Relaxed structures: AuAl2 with Pd on 3 of 7 Au sites

The cell and atoms relaxed within their starting symmetry. The learned potential PET-MAD chose the sites of any additives.

The crystal (Al14Au4Pd3), relaxed in r2SCAN:
{"group": "P-1", "cell": {"a": 7.302, "b": 7.311, "c": 7.316, "alpha": 99.59, "beta": 99.71, "gamma": 99.58}, "sites": [["Al", "2i", 0.0349, 0.3969, 0.3284], ["Al", "2i", 0.1062, 0.1802, 0.9569], ["Al", "2i", 0.1777, 0.9665, 0.6015], ["Al", "2i", 0.2488, 0.7534, 0.2577], ["Al", "2i", 0.316, 0.5307, 0.8877], ["Al", "2i", 0.3884, 0.3142, 0.5369], ["Al", "2i", 0.4656, 0.1047, 0.1855], ["Au", "2i", 0.2141, 0.8568, 0.9286], ["Au", "2i", 0.3572, 0.4287, 0.2144], ["Pd", "1f", 0.5, 0, 0.5], ["Pd", "2i", 0.0709, 0.2851, 0.6418]]}
